Relaxed crystal structures

Ir5SiB2 (I4/mcm), relaxed in PBEsol:
{"group": "I4/mcm", "cell": {"a": 5.7, "c": 11.711}, "sites": [["Ir", "4c", 0, 0, 0], ["Ir", "16l", 0.164, 0.664, 0.1442], ["Si", "4a", 0, 0, 0.25], ["B", "8h", 0.3766, 0.8766, 0]]}

W5Be2Si (I4/mcm), relaxed in r2SCAN:
{"group": "I4/mcm", "cell": {"a": 6.137, "c": 11.178}, "sites": [["W", "4c", 0, 0, 0], ["W", "16l", 0.1651, 0.6651, 0.1448], ["Si", "4a", 0, 0, 0.25], ["Be", "8h", 0.3763, 0.8763, 0]]}
